Relaxed point defects in YAsTe (Pnma)

Each is one defect in a periodic cell, named by the atoms that it adds and removes. Nearby atoms may have rearranged, and its site needn't be the most stable one. Unless it was free, the lattice is the bulk crystal's, which may come from another functional.

One Te vacancy (As16Te15Y16, charge +2), relaxed in r2SCAN+rVV10:
47
Lattice="-7.5266 -8.0863 0 7.5266 -8.0863 0 -7.5266 0 9.9008" pbc="T T T"
As -3.098 -11.185 0.368
As 4.43 -11.072 0.359
As -3.068 -7.088 0.375
As 4.53 -7.083 0.405
Te -0.643 -9.057 1.381
Te -0.641 -5.117 1.368
Te -0.639 -13.149 1.492
Te -0.638 -1.027 1.482
Y -5.806 -11.144 1.564
Y 1.717 -11.134 1.574
Y -5.808 -7.088 1.584
Y 1.805 -7.096 1.66
Y -2.002 -15.162 3.415
Y -2.015 -11.109 3.367
Y -2.035 -7.074 3.376
Y -2.006 -3.036 3.364
Te -4.392 -13.125 3.507
Te -4.396 -9.106 3.456
Te 3.153 -9.122 3.506
Te -4.38 -5.051 3.455
As -6.801 -11.11 4.567
As 0.735 -11.094 4.571
As -6.772 -7.064 4.639
As 0.738 -7.059 4.564
As -0.724 -9.094 5.338
As -0.724 -5.08 5.33
As -8.225 -9.094 5.398
As -8.237 -5.082 5.398
Te -3.11 -11.102 6.392
Te -10.625 -7.072 6.439
Te -3.145 -7.071 6.427
Te -3.111 -3.038 6.397
Y -5.51 -13.142 6.519
Y -5.429 -9.165 6.458
Y -5.421 -4.978 6.469
Y -5.51 -1.01 6.523
Y -9.381 -9.158 8.335
Y -1.719 -9.059 8.337
Y -1.717 -5.055 8.34
Y -9.379 -4.958 8.327
Te -6.87 -15.149 8.428
Te -6.896 -11.053 8.426
Te -6.903 -3.071 8.426
As -4.547 -13.103 9.498
As -12.066 -9.092 9.502
As -4.525 -8.969 9.471
As -4.509 -5.145 9.475

One Te vacancy (As16Te15Y16, charge +1, atomic moments summing to 0.5 μB), relaxed in r2SCAN+rVV10:
47
Lattice="-7.5266 -8.0863 0 7.5266 -8.0863 0 -7.5266 0 9.9008" pbc="T T T"
As -3.09 -11.155 0.367
As 4.443 -11.096 0.361
As -3.04 -7.082 0.374
As 4.501 -7.083 0.389
Te -0.636 -9.073 1.404
Te -0.618 -5.114 1.387
Te -0.632 -13.147 1.484
Te -0.632 -1.034 1.483
Y -5.786 -11.149 1.561
Y 1.729 -11.126 1.564
Y -5.795 -7.093 1.576
Y 1.78 -7.093 1.607
Y -2.005 -15.163 3.401
Y -2.011 -11.111 3.371
Y -2.026 -7.074 3.377
Y -2.01 -3.045 3.363
Te -4.39 -13.138 3.498
Te -4.394 -9.102 3.477
Te 3.153 -9.114 3.493
Te -4.384 -5.055 3.466
As -6.805 -11.102 4.56
As 0.734 -11.106 4.573
As -6.78 -7.057 4.619
As 0.737 -7.061 4.56
As -0.724 -9.102 5.341
As -0.719 -5.072 5.332
As -8.216 -9.088 5.387
As -8.245 -5.072 5.386
Te -3.125 -11.102 6.402
Te -10.635 -7.07 6.441
Te -3.128 -7.073 6.416
Te -3.127 -3.038 6.407
Y -5.51 -13.131 6.514
Y -5.46 -9.111 6.504
Y -5.451 -5.025 6.511
Y -5.509 -1.012 6.523
Y -9.342 -9.133 8.339
Y -1.737 -9.068 8.342
Y -9.341 -4.979 8.337
Y -1.738 -5.047 8.342
Te -6.885 -15.145 8.422
Te -6.897 -11.063 8.431
Te -6.898 -3.063 8.434
As -4.522 -13.111 9.498
As -12.041 -9.09 9.501
As -4.554 -8.961 9.464
As -4.551 -5.165 9.467

One interstitial Y atom (As16Te16Y17, charge +3), loosely relaxed in r2SCAN+rVV10:
49
Lattice="-7.5266 -8.0863 0 7.5266 -8.0863 0 -7.5266 0 9.9008" pbc="T T T"
As -3.006 -6.735 0.233
As -3.042 -11.487 0.262
As 4.52 -7.155 0.392
As -2.99 -2.984 0.389
Y -3.19 -9.108 1.332
Te -0.665 -13.119 1.501
Te -0.683 -5.104 1.497
Y 1.64 -3.164 1.545
Te -0.621 -1.023 1.485
Y 1.81 -11.149 1.618
Te -0.434 -9.122 1.582
Y 1.806 -7.087 1.614
Y -5.888 -6.984 1.553
Y -2.019 -15.172 3.402
Y -2.025 -3.023 3.403
Te -4.383 -13.134 3.497
Te 3.179 -9.1 3.48
Te -4.388 -5.067 3.501
Y -1.945 -11.246 3.572
Y -1.952 -6.959 3.567
Te -4.557 -9.089 3.713
As -6.81 -11.123 4.586
As 0.769 -11.115 4.587
As -6.798 -7.046 4.589
As 0.769 -7.046 4.587
As -8.24 -9.111 5.344
As -0.707 -9.112 5.368
As -8.215 -5.075 5.39
As -0.694 -5.062 5.392
Te -3.136 -11.07 6.44
Te -3.136 -7.109 6.438
Te -10.634 -7.036 6.413
Te -3.099 -3.051 6.428
Y -5.481 -1.004 6.407
Y -5.46 -13.104 6.522
Y -5.456 -5.071 6.519
Y -5.542 -9.092 6.644
Y -9.227 -9.067 8.214
Y -1.7 -9.075 8.333
Y -1.708 -5.11 8.299
Y -9.219 -4.948 8.278
Te -6.851 -15.147 8.397
Te -6.827 -3.01 8.418
Te -6.917 -11.125 8.476
Te -6.91 -7.039 8.475
As -12.345 -9.045 9.191
As -4.535 -12.971 9.485
As -4.462 -9.095 9.536
As -4.544 -5.225 9.479

One interstitial Y atom (As16Te16Y17, charge +2, atomic moments summing to 0.7 μB), loosely relaxed in r2SCAN+rVV10:
49
Lattice="-7.5266 -8.0863 0 7.5266 -8.0863 0 -7.5266 0 9.9008" pbc="T T T"
As -3.024 -11.554 0.343
As -2.998 -6.67 0.317
As 4.525 -7.16 0.394
As -2.989 -2.974 0.395
Y -3.193 -9.123 1.266
Te -0.614 -13.145 1.514
Y -5.862 -6.999 1.533
Te -0.627 -5.075 1.505
Y 1.666 -3.144 1.536
Te -0.612 -1.022 1.48
Y 1.806 -11.147 1.619
Te -0.437 -9.117 1.568
Y 1.803 -7.085 1.615
Y -2.017 -15.175 3.4
Y -2.017 -3.02 3.404
Te -4.39 -13.139 3.509
Y -1.949 -11.247 3.542
Te 3.174 -9.099 3.493
Y -1.957 -6.955 3.533
Te -4.387 -5.06 3.509
Te -4.542 -9.084 3.68
As -6.805 -11.117 4.584
As 0.753 -11.118 4.592
As -6.801 -7.048 4.585
As 0.758 -7.039 4.586
As -8.24 -9.11 5.346
As -0.725 -9.11 5.356
As -8.233 -5.077 5.388
As -0.7 -5.059 5.385
Te -3.142 -11.078 6.435
Te -3.142 -7.107 6.435
Te -10.644 -7.038 6.412
Te -3.117 -3.052 6.428
Y -5.515 -0.998 6.426
Y -5.479 -13.109 6.533
Y -5.475 -5.072 6.527
Y -5.538 -9.094 6.631
Y -9.246 -9.067 8.217
Y -1.697 -9.079 8.326
Y -1.719 -5.106 8.304
Y -9.233 -4.958 8.294
Te -6.892 -15.13 8.395
Te -6.861 -3.024 8.414
Te -6.924 -11.12 8.472
Te -6.915 -7.049 8.473
As -12.252 -9.043 9.141
As -4.527 -12.971 9.5
As -4.459 -9.098 9.536
As -4.537 -5.231 9.495

One interstitial As atom (As17Te16Y16, charge +1), relaxed in r2SCAN+rVV10:
49
Lattice="-7.5266 -8.0863 0 7.5266 -8.0863 0 -7.5266 0 9.9008" pbc="T T T"
As -3.007 -11.159 0.35
As 4.485 -7.119 0.331
As -3.047 -7.092 0.4
As -3.067 -3.028 0.389
Te -0.707 -13.183 1.283
Te -0.62 -1.109 1.401
Y 1.722 -11.17 1.519
Te -0.608 -9.112 1.451
Y -5.769 -7.175 1.541
Y 1.757 -7.094 1.527
Te -0.57 -5.078 1.471
Y -5.717 -11.172 1.576
Y -2.069 -15.304 3.26
Y -2.007 -7.074 3.344
Y -2.015 -3.09 3.332
Y -1.941 -11.132 3.371
Te 3.112 -9.147 3.445
Te -4.336 -5.072 3.426
Te -4.303 -13.175 3.474
Te -4.273 -9.2 3.456
As -7.518 -5.432 4.227
As -6.699 -7.627 4.386
As -6.766 -11.198 4.535
As 0.761 -6.979 4.555
As 0.74 -10.742 4.66
As -8.281 -9.312 5.299
As -0.708 -5.065 5.314
As -0.706 -8.877 5.385
As -8.237 -4.19 6.014
Te -3.155 -7.083 6.377
Te -10.527 -6.998 6.389
Y -5.406 -5.068 6.443
Te -3.136 -3 6.391
Y -5.48 -13.154 6.521
Te -3.25 -11.072 6.47
Y -5.526 -9.133 6.543
Y -5.399 -0.884 6.559
Y -1.752 -5.04 8.242
Y -9.252 -9.072 8.332
Y -1.72 -9.06 8.325
Te -6.898 -7.026 8.346
Te -6.888 -15.127 8.432
Te -6.904 -11.122 8.415
Y -9.301 -5 8.496
Te -6.772 -2.969 8.471
As -4.525 -13.144 9.516
As -11.997 -9.099 9.506
As -4.503 -9.097 9.478
As -4.481 -5.061 9.469

One interstitial As atom (As17Te16Y16, charge +3), loosely relaxed in r2SCAN+rVV10:
49
Lattice="-7.5266 -8.0863 0 7.5266 -8.0863 0 -7.5266 0 9.9008" pbc="T T T"
As -2.599 -3.112 0.299
As -3.077 -11.131 0.384
As -2.999 -7.179 0.378
As 4.508 -6.991 0.361
Y 2.333 -11.116 1.088
Te -0.741 -13.218 1.499
Te -0.785 -9.046 1.488
Y -5.763 -7.084 1.527
Y 1.76 -7.105 1.521
Te -0.638 -5.075 1.468
Te -0.626 -1.019 1.457
Y -5.81 -11.136 1.564
As 0.295 -11.123 2.717
Y -2.114 -15.248 3.385
Te 3.077 -9.159 3.415
Y -2.114 -6.993 3.402
Te -4.457 -4.991 3.416
Y -2.009 -3.027 3.396
Te -4.513 -13.211 3.484
Te -4.519 -9.037 3.489
Y -2.387 -11.113 3.572
As -6.802 -11.105 4.556
As -6.857 -7.083 4.556
As 0.651 -7.048 4.563
As 0.356 -11.133 5.112
As -8.261 -9.131 5.331
As -0.738 -5.048 5.34
As -0.956 -8.978 5.427
As -8.479 -5.228 5.41
Te -10.666 -7.092 6.39
Te -3.117 -7.062 6.394
Te -3.166 -3.033 6.371
Y -5.51 -13.13 6.511
Te -3.196 -11.109 6.518
Y -5.522 -9.097 6.512
Y -5.467 -5.121 6.477
Y -5.489 -0.956 6.477
Y -9.279 -9.12 8.27
Y -1.668 -9.032 8.318
Y -9.174 -5.088 8.283
Y -1.745 -4.996 8.28
Te -6.838 -3.014 8.349
Te -6.847 -15.105 8.433
Te -6.896 -11.103 8.422
Te -6.883 -7.111 8.429
As -4.337 -8.929 9.408
As -11.825 -5.176 9.408
As -12.033 -9.116 9.477
As -4.506 -5.014 9.472

One interstitial As atom (As17Te16Y16, charge -1), loosely relaxed in r2SCAN+rVV10:
49
Lattice="-7.5266 -8.0863 0 7.5266 -8.0863 0 -7.5266 0 9.9008" pbc="T T T"
As 4.518 -7.194 0.361
As -3.034 -3.01 0.42
As -3.084 -6.863 0.51
As -3.115 -10.301 1.082
Te -0.753 -13.035 1.481
Y -5.806 -11.056 1.532
Te -0.589 -5.068 1.492
Te -0.63 -0.965 1.485
Y 1.722 -11.092 1.628
Te -0.434 -8.982 1.607
Y 1.829 -7.077 1.664
Y -5.887 -6.936 1.672
Y -1.976 -3.01 3.309
Y -2.018 -15.116 3.424
Y -2.021 -7.023 3.42
Te -4.37 -13.065 3.488
Te 3.186 -9.085 3.533
Te -4.406 -4.996 3.541
Y -1.983 -11.012 3.557
Te -4.533 -8.991 3.62
As -6.804 -11.082 4.569
As 0.748 -11.081 4.626
As -6.823 -7.053 4.615
As 0.777 -7.044 4.593
As -0.695 -5.071 5.319
As -8.298 -9.122 5.354
As -0.677 -9.049 5.398
As -8.249 -5.039 5.401
Te -3.035 -3.029 6.194
Te -3.171 -7.127 6.397
Y -5.506 -13.12 6.546
Te -3.189 -11.094 6.469
Te -10.674 -7.069 6.48
Y -5.593 -9.096 6.587
Y -5.54 -5.101 6.558
Y -5.461 -1.038 6.56
Y -1.664 -5.187 8.205
Y -1.746 -9.103 8.337
Te -7.09 -7.166 8.446
Y -9.31 -5.017 8.368
Te -6.972 -3.019 8.436
Te -6.855 -15.16 8.454
Te -6.953 -11.121 8.464
Y -9.395 -9.165 8.467
As -11.113 -11.559 9.109
As -4.69 -5.534 9.389
As -4.487 -9.134 9.545
As -4.543 -13.042 9.577
As -12.08 -8.741 9.725

One interstitial As atom (As17Te16Y16, charge +2, atomic moments summing to 0.7 μB), loosely relaxed in r2SCAN+rVV10:
49
Lattice="-7.5266 -8.0863 0 7.5266 -8.0863 0 -7.5266 0 9.9008" pbc="T T T"
As -2.671 -3.044 0.3
As -3.07 -11.133 0.391
As -3.005 -7.136 0.371
As 4.52 -7.029 0.365
Y 2.254 -11.14 1.139
Te -0.763 -13.309 1.42
Te -0.768 -8.958 1.426
Y -5.768 -7.084 1.514
Y 1.761 -7.113 1.516
Te -0.637 -5.072 1.47
Te -0.637 -1.028 1.464
Y -5.813 -11.142 1.56
As 0.149 -11.121 2.71
Y -2.098 -15.238 3.391
Te 3.095 -9.151 3.429
Y -2.097 -7.004 3.404
Te -4.446 -5.004 3.424
Y -2.014 -3.03 3.394
Te -4.519 -13.219 3.483
Te -4.52 -9.032 3.483
Y -2.405 -11.125 3.558
As -6.809 -11.106 4.557
As -6.85 -7.055 4.562
As 0.673 -7.075 4.566
As 0.532 -11.106 5.067
As -8.262 -9.116 5.335
As -0.733 -5.068 5.338
As -0.895 -9.036 5.429
As -8.418 -5.155 5.419
Te -10.656 -7.074 6.392
Te -3.134 -7.071 6.391
Te -3.148 -3.033 6.384
Y -5.513 -13.135 6.511
Te -3.194 -11.113 6.501
Y -5.522 -9.1 6.509
Y -5.469 -5.104 6.51
Y -5.46 -0.96 6.513
Y -9.278 -9.104 8.276
Y -1.669 -9.037 8.302
Y -9.184 -5.072 8.305
Y -1.752 -5.02 8.278
Te -6.862 -15.113 8.419
Te -6.913 -11.108 8.412
Te -6.877 -7.107 8.419
Te -6.837 -3.012 8.4
As -4.353 -8.987 9.415
As -11.877 -5.165 9.406
As -12.021 -9.104 9.487
As -4.496 -5.028 9.483

One interstitial Te atom (As16Te17Y16, charge +2, atomic moments summing to 1.3 μB), loosely relaxed in r2SCAN+rVV10:
49
Lattice="-7.5266 -8.0863 0 7.5266 -8.0863 0 -7.5266 0 9.9008" pbc="T T T"
As -3.142 -10.897 0.289
As 4.325 -7.391 0.268
As -3.076 -7.083 0.279
As -3.087 -3.135 0.273
As -2.295 -13.208 1.079
Te -0.796 -9.237 1.408
Te -0.731 -5.109 1.398
Te -0.796 -0.985 1.413
Y 1.833 -11.055 1.509
Y -5.709 -7.247 1.515
Y 1.577 -7.213 1.494
Y 1.568 -3.008 1.52
Te -0.034 -13.181 1.976
Y -2.111 -7.132 3.316
Y -2.109 -3.062 3.316
Y -2.174 -15.176 3.375
Te -4.643 -13.188 3.43
Y -2.151 -11.183 3.377
Te -4.412 -5.095 3.41
Te -4.494 -9.186 3.467
Te 3.038 -9.105 3.457
As -6.903 -11.166 4.504
As 0.601 -11.065 4.531
As -6.932 -7.177 4.528
As 0.632 -7.079 4.492
As -0.822 -5.11 5.241
As -8.363 -9.176 5.29
As -0.835 -9.135 5.292
As -8.402 -5.114 5.292
Te -3.24 -11.196 6.331
Te -3.283 -7.13 6.318
Y -5.652 -5.09 6.335
Te -3.282 -3.04 6.319
Te -10.769 -7.076 6.351
Y -5.634 -13.176 6.491
Y -5.621 -9.21 6.476
Y -5.619 -0.98 6.47
Y -1.876 -5.082 8.102
Y -9.365 -9.101 8.202
Y -1.861 -9.135 8.203
Y -9.34 -5.072 8.248
Te -6.995 -7.141 8.328
Te -7.02 -3.006 8.321
Te -7.068 -15.144 8.417
Te -7.074 -11.203 8.422
As -4.542 -13.186 9.446
As -4.606 -9.346 9.361
As -12.132 -8.951 9.373
Te -4.768 -5.047 9.359

One interstitial Te atom (As16Te17Y16, charge +4), loosely relaxed in r2SCAN+rVV10:
49
Lattice="-7.5266 -8.0863 0 7.5266 -8.0863 0 -7.5266 0 9.9008" pbc="T T T"
As 4.496 -6.978 0.344
As -2.548 -3.104 0.293
As -3.069 -11.13 0.382
As -3.002 -7.189 0.362
Y 2.412 -11.103 1.066
Te -0.812 -13.345 1.399
Te -0.847 -8.942 1.396
Te -0.62 -1.033 1.444
Y -5.759 -7.084 1.506
Y 1.757 -7.1 1.504
Te -0.628 -5.061 1.455
Y -5.793 -11.132 1.584
Te 0.246 -11.143 2.79
Y -2.118 -15.269 3.376
Te 3.083 -9.159 3.408
Y -2.114 -6.97 3.39
Te -4.449 -4.992 3.405
Y -2 -3.03 3.396
Te -4.527 -13.23 3.481
Te -4.536 -9.015 3.491
Y -2.48 -11.108 3.652
As -6.798 -11.105 4.556
As -6.865 -7.083 4.551
As 0.647 -7.049 4.556
As -8.26 -9.134 5.318
As -0.729 -5.043 5.332
As 0.369 -11.141 5.417
As -0.968 -8.945 5.447
As -8.496 -5.262 5.435
Te -3.154 -3.035 6.349
Te -10.649 -7.08 6.377
Te -3.096 -7.076 6.373
Y -5.511 -13.123 6.505
Y -5.53 -9.099 6.51
Y -5.42 -5.153 6.472
Y -5.445 -0.927 6.473
Te -3.215 -11.106 6.561
Y -9.271 -9.128 8.238
Y -1.734 -4.99 8.246
Y -1.678 -9.004 8.322
Y -9.188 -5.099 8.288
Te -6.85 -3 8.321
Te -6.827 -15.103 8.416
Te -6.879 -11.102 8.445
Te -6.876 -7.1 8.412
As -4.362 -8.907 9.386
As -11.838 -5.189 9.397
As -12.021 -9.129 9.461
As -4.496 -5.004 9.456

One interstitial Te atom (As16Te17Y16, charge -2), loosely relaxed in r2SCAN+rVV10:
49
Lattice="-7.5266 -8.0863 0 7.5266 -8.0863 0 -7.5266 0 9.9008" pbc="T T T"
As -3.071 -11.283 0.255
As 4.533 -7.137 0.326
As -3.07 -6.995 0.253
As -2.992 -2.998 0.339
Te -0.744 -1.044 1.336
Te -0.569 -13.242 1.409
Te -0.409 -9.131 1.382
Te -0.591 -5.035 1.393
Y -5.749 -11.161 1.54
Y 1.833 -11.194 1.53
Y -5.719 -7.161 1.492
Y 1.831 -7.076 1.54
Te -3.535 -9.138 2.647
Y -1.759 -11.235 3.322
Y -1.774 -7.014 3.322
Y -1.995 -15.153 3.383
Te -4.286 -13.129 3.43
Te 3.195 -9.13 3.435
Te -4.31 -5.129 3.424
Y -1.964 -3.038 3.416
Te -5.923 -9.124 3.878
As 0.84 -11.073 4.584
As 0.85 -7.175 4.567
As -7.039 -11.586 4.682
As -7.032 -6.705 4.702
As -0.598 -9.122 5.296
As -8.248 -8.946 5.33
As -0.742 -5.422 5.43
As -8.292 -4.758 5.462
Te -3.294 -11.006 6.299
Te -3.328 -7.211 6.314
Te -10.666 -7.016 6.401
Te -3.095 -3.074 6.378
Y -5.512 -13.156 6.469
Y -5.499 -5.05 6.516
Y -5.415 -1.03 6.492
Y -5.688 -9.127 6.734
Y -1.766 -9.089 8.211
Y -1.771 -5.176 8.239
Y -9.269 -9.079 8.29
Y -9.31 -4.922 8.255
Te -6.869 -15.201 8.406
Te -6.867 -2.981 8.418
Te -6.977 -11.193 8.474
Te -6.969 -6.998 8.468
As -4.47 -13.085 9.401
As -12 -9.115 9.401
As -4.49 -5.136 9.419
As -4.444 -9.098 9.497

One interstitial Te atom (As16Te17Y16, charge -4), relaxed in r2SCAN+rVV10:
49
Lattice="-7.5266 -8.0863 0 7.5266 -8.0863 0 -7.5266 0 9.9008" pbc="T T T"
As -3.361 -11.525 0.193
As 4.496 -11.058 0.335
As 4.53 -7.132 0.314
As -3.325 -6.618 0.261
Te -2.232 -9.123 1.037
Te -0.624 -13.123 1.492
Y -5.788 -7.131 1.497
Te -0.569 -5.111 1.498
Y 1.702 -3.082 1.53
Te -0.652 -1.03 1.474
Y 1.891 -11.258 1.626
Y 1.949 -6.969 1.61
Te 0.175 -9.086 2.255
Y -2.007 -15.15 3.401
Y -2.031 -7.095 3.412
Y -2.022 -3.091 3.368
Te -4.33 -13.064 3.506
Y -1.938 -11.047 3.517
Te 3.254 -9.125 3.52
Te -4.362 -5.152 3.498
Te -4.558 -9.122 3.582
As -6.833 -11.131 4.582
As -6.878 -7.192 4.562
As 0.644 -11.41 4.653
As 0.621 -6.903 4.686
As -8.287 -9.148 5.312
As -8.3 -5.142 5.383
As -0.808 -4.977 5.407
As -0.726 -8.881 5.472
Te -10.853 -7.032 6.333
Te -3.282 -3.139 6.34
Te -3.184 -11.078 6.419
Te -3.255 -7.104 6.412
Y -5.654 -5.193 6.528
Y -5.621 -1.099 6.483
Y -5.605 -13.028 6.575
Y -5.602 -9.109 6.59
Y -9.545 -9.085 8.072
Y -1.732 -9.06 8.288
Y -9.389 -5.065 8.334
Y -1.81 -5.081 8.294
Te -7.027 -3.128 8.422
Te -6.924 -15.128 8.453
Te -7.164 -10.994 8.507
Te -7.165 -7.206 8.495
As -4.63 -5.384 9.328
As -4.616 -12.835 9.392
As -12.105 -9.361 9.431
As -4.439 -9.092 9.504

One interstitial Te atom (As16Te17Y16, charge +1, atomic moments summing to 0.6 μB), loosely relaxed in r2SCAN+rVV10:
49
Lattice="-7.5266 -8.0863 0 7.5266 -8.0863 0 -7.5266 0 9.9008" pbc="T T T"
As 4.508 -7.345 0.296
As -3.102 -3.123 0.345
As -3.122 -7.025 0.376
As -3.576 -10.488 1.268
Te -0.604 -9.169 1.446
Te -0.754 -5.194 1.413
Te -0.824 -1.012 1.432
Y 1.683 -11.205 1.538
Y 1.692 -7.225 1.528
Y -5.908 -7.094 1.52
Te -0.671 -13.174 1.615
Y 1.352 -3.1 1.552
Y -2.126 -7.165 3.314
Y -2.135 -3.11 3.319
Y -2.151 -15.197 3.395
Te -4.484 -13.173 3.383
Te -4.474 -5.127 3.437
Y -2.055 -11.096 3.53
Te 3.062 -9.179 3.453
Te -4.705 -9.085 3.531
As 0.739 -7.145 4.442
As -6.897 -11.174 4.497
As 0.665 -11.17 4.537
As -6.959 -7.155 4.533
As -0.72 -5.188 5.119
As -8.395 -9.209 5.318
As -0.727 -9.133 5.302
As -8.359 -5.113 5.334
Te -3.331 -7.275 6.267
Te -3.218 -3.145 6.329
Y -5.541 -13.232 6.413
Te -3.26 -11.188 6.387
Te -10.729 -7.165 6.405
Y -5.642 -5.163 6.384
Y -5.672 -9.215 6.519
Y -5.532 -1.13 6.461
Y -1.639 -5.407 7.79
Y -1.816 -9.213 8.229
Y -9.365 -9.192 8.337
Y -9.356 -5.097 8.283
Te -6.894 -15.285 8.357
Te -6.943 -11.261 8.363
Te -7.033 -7.166 8.379
Te -6.992 -3.088 8.368
Te -4.563 -5.243 9.314
As -4.576 -13.178 9.468
As -4.547 -9.234 9.456
As -12.08 -8.945 9.579
As -9.938 -11.813 9.65

One interstitial Te atom (As16Te17Y16, charge +3, atomic moments summing to 0.7 μB), loosely relaxed in r2SCAN+rVV10:
49
Lattice="-7.5266 -8.0863 0 7.5266 -8.0863 0 -7.5266 0 9.9008" pbc="T T T"
As 4.509 -7.022 0.345
As -2.596 -3.039 0.294
As -3.063 -11.132 0.4
As -3.006 -7.145 0.357
Y 2.363 -11.139 1.102
Te -0.816 -13.421 1.348
Te -0.823 -8.848 1.355
Y -5.764 -7.085 1.49
Y 1.762 -7.106 1.495
Te -0.634 -5.056 1.459
Te -0.634 -1.042 1.459
Y -5.809 -11.139 1.566
Te 0.146 -11.122 2.762
Y -2.107 -15.264 3.384
Te 3.095 -9.152 3.416
Y -2.106 -6.975 3.398
Te -4.449 -5.004 3.414
Y -2.008 -3.033 3.4
Te -4.546 -13.245 3.479
Te -4.549 -9.003 3.482
Y -2.526 -11.122 3.637
As -6.807 -11.107 4.558
As -6.862 -7.057 4.558
As 0.658 -7.077 4.559
As 0.519 -11.116 5.293
As -8.262 -9.122 5.326
As -0.729 -5.062 5.335
As -8.448 -5.186 5.439
As -0.929 -9.01 5.451
Te -10.639 -7.058 6.379
Te -3.113 -7.083 6.377
Te -3.138 -3.034 6.372
Y -5.517 -13.13 6.509
Te -3.215 -11.111 6.548
Y -5.532 -9.1 6.51
Y -5.429 -5.134 6.505
Y -5.422 -0.933 6.503
Y -9.271 -9.109 8.246
Y -1.666 -9.019 8.307
Y -9.182 -5.076 8.307
Y -1.741 -5.014 8.253
Te -6.84 -15.116 8.405
Te -6.899 -11.106 8.442
Te -6.87 -7.094 8.408
Te -6.826 -3.005 8.381
As -4.367 -8.962 9.395
As -11.872 -5.182 9.39
As -12.008 -9.119 9.474
As -4.484 -5.018 9.472

One interstitial Te atom (As16Te17Y16, charge -1, atomic moments summing to 0.6 μB), loosely relaxed in r2SCAN+rVV10:
49
Lattice="-7.5266 -8.0863 0 7.5266 -8.0863 0 -7.5266 0 9.9008" pbc="T T T"
As -3.055 -11.277 0.24
As -3.057 -6.981 0.242
As 4.529 -7.135 0.333
As -2.998 -3.005 0.333
Te -0.57 -13.244 1.417
Te -0.456 -9.131 1.399
Te -0.587 -5.023 1.407
Te -0.732 -1.043 1.352
Y -5.732 -11.156 1.482
Y 1.815 -11.192 1.531
Y -5.726 -7.151 1.475
Y 1.813 -7.079 1.538
Te -3.513 -9.132 2.648
Y -1.782 -6.982 3.342
Y -2.009 -15.158 3.38
Te -4.319 -13.119 3.421
Y -1.77 -11.257 3.358
Te 3.178 -9.124 3.434
Te -4.335 -5.132 3.423
Y -1.998 -3.048 3.388
Te -5.842 -9.135 3.866
As 0.836 -11.083 4.587
As 0.846 -7.152 4.574
As -7.014 -11.542 4.674
As -7.012 -6.77 4.695
As -0.6 -9.115 5.302
As -8.297 -9.014 5.368
As -0.749 -5.389 5.448
As -8.281 -4.801 5.461
Te -3.282 -11.008 6.308
Te -3.31 -7.208 6.317
Te -10.646 -7.019 6.386
Te -3.089 -3.077 6.363
Y -5.494 -13.154 6.492
Y -5.493 -5.061 6.514
Y -5.413 -1.027 6.483
Y -5.675 -9.108 6.747
Y -1.762 -9.086 8.219
Y -1.766 -5.172 8.243
Y -9.27 -9.08 8.292
Y -9.303 -4.923 8.253
Te -6.862 -15.203 8.404
Te -6.865 -2.98 8.401
Te -6.971 -11.194 8.459
Te -6.966 -6.995 8.473
As -4.486 -13.083 9.409
As -12.011 -9.104 9.387
As -4.489 -5.126 9.409
As -4.452 -9.098 9.505

One interstitial Te atom (As16Te17Y16, charge -3, atomic moments summing to 0.6 μB), loosely relaxed in r2SCAN+rVV10:
49
Lattice="-7.5266 -8.0863 0 7.5266 -8.0863 0 -7.5266 0 9.9008" pbc="T T T"
As 4.55 -7.209 0.388
As -3.141 -6.989 0.401
As -3.038 -3.031 0.421
Te -2.697 -10.284 1.041
Y -5.742 -11.041 1.406
Te -0.661 -13.111 1.507
Te -0.575 -5.076 1.492
Te -0.615 -0.996 1.476
Y -5.833 -7.022 1.628
Y 1.78 -11.165 1.71
Y 1.894 -7.027 1.759
Te -0.203 -8.972 1.869
Y -1.986 -3.034 3.324
Y -1.999 -15.122 3.437
Te -4.305 -12.986 3.469
Te 3.211 -9.1 3.547
Y -1.996 -7.061 3.474
Te -4.322 -5.093 3.511
Te -4.499 -9.053 3.605
Y -1.849 -11.032 3.745
As -6.813 -11.065 4.574
As -6.817 -7.155 4.593
As 0.738 -11.312 4.666
As 0.682 -6.933 4.653
As -8.287 -9.116 5.354
As -8.2 -5.105 5.395
As -0.73 -4.946 5.362
As -0.635 -8.863 5.462
Te -3.12 -3.018 6.206
Te -3.224 -7.083 6.427
Te -10.749 -6.998 6.42
Te -3.217 -11.071 6.518
Y -5.569 -5.121 6.535
Y -5.566 -0.983 6.466
Y -5.559 -13.066 6.56
Y -5.584 -9.094 6.596
Y -9.449 -9.093 8.249
Y -1.787 -5.08 8.233
Y -1.757 -9.046 8.311
Te -7.144 -7.166 8.421
Y -9.34 -5.029 8.354
Te -7.06 -3.01 8.392
Te -6.951 -15.059 8.471
Te -7.016 -11.067 8.521
As -3.886 -3.487 9.163
As -12.236 -8.779 9.412
As -4.694 -5.65 9.419
As -4.542 -13.056 9.557
As -4.485 -9.136 9.581

Y in place of one As atom (As15Te16Y17, charge +2), loosely relaxed in r2SCAN+rVV10:
48
Lattice="-7.5266 -8.0863 0 7.5266 -8.0863 0 -7.5266 0 9.9008" pbc="T T T"
As -2.932 -7.087 0.311
As -3.015 -11.168 0.415
As 4.472 -7.083 0.42
As -3.015 -2.997 0.415
Y -5.681 -7.078 1.135
Te -0.667 -9.116 1.452
Te -0.663 -5.053 1.454
Te -0.61 -13.239 1.587
Y -5.805 -11.145 1.565
Y 1.707 -11.118 1.563
Y 1.696 -7.095 1.579
Te -0.564 -0.909 1.627
Y -2.017 -11.111 3.414
Te -4.44 -9.081 3.396
Y -2.02 -7.071 3.363
Te -4.448 -5.076 3.418
Y -2.006 -3.035 3.412
Y -2.206 -15.163 3.452
Te -4.431 -13.123 3.491
Te 3.094 -9.12 3.486
Y -6.387 -7.094 4.395
As 0.698 -7.064 4.548
As -6.826 -11.152 4.589
As 0.69 -11.069 4.582
As -0.761 -9.068 5.35
As -0.753 -5.097 5.348
As -8.115 -9.129 5.378
As -8.098 -5.035 5.365
Te -3.386 -7.08 6.32
Te -3.129 -11.13 6.4
Te -10.681 -7.075 6.417
Te -3.148 -3.028 6.4
Y -5.495 -13.168 6.504
Y -5.502 -0.989 6.5
Y -5.501 -9.377 6.736
Y -5.519 -4.788 6.731
Te -6.976 -15.151 8.313
Y -9.23 -9.103 8.258
Y -1.818 -9.054 8.305
Te -6.868 -7.07 8.341
Y -1.821 -5.072 8.306
Y -9.225 -5.023 8.262
Te -6.961 -11.232 8.513
Te -6.96 -2.895 8.524
As -4.403 -13.07 9.445
As -11.937 -9.141 9.437
As -4.506 -9.079 9.569
As -4.509 -5.049 9.571
